Relaxed crystal structures

Ni3Si2 (Cmcm), relaxed in PBEsol:
{"group": "Cmcm", "cell": {"a": 12.089, "b": 10.694, "c": 6.857}, "sites": [["Ni", "4a", 0, 0, 0], ["Ni", "4c", 0, 0.3831, 0.25], ["Ni", "8f", 0, 0.2342, 0.5623], ["Ni", "8g", 0.1811, 0.5049, 0.25], ["Ni", "8g", 0.1968, 0.7527, 0.25], ["Ni", "16h", 0.1721, 0.1185, 0.0608], ["Si", "4c", 0, 0.1567, 0.25], ["Si", "4c", 0, 0.5924, 0.25], ["Si", "8g", 0.1191, 0.9426, 0.25], ["Si", "16h", 0.1518, 0.342, 0.042]]}
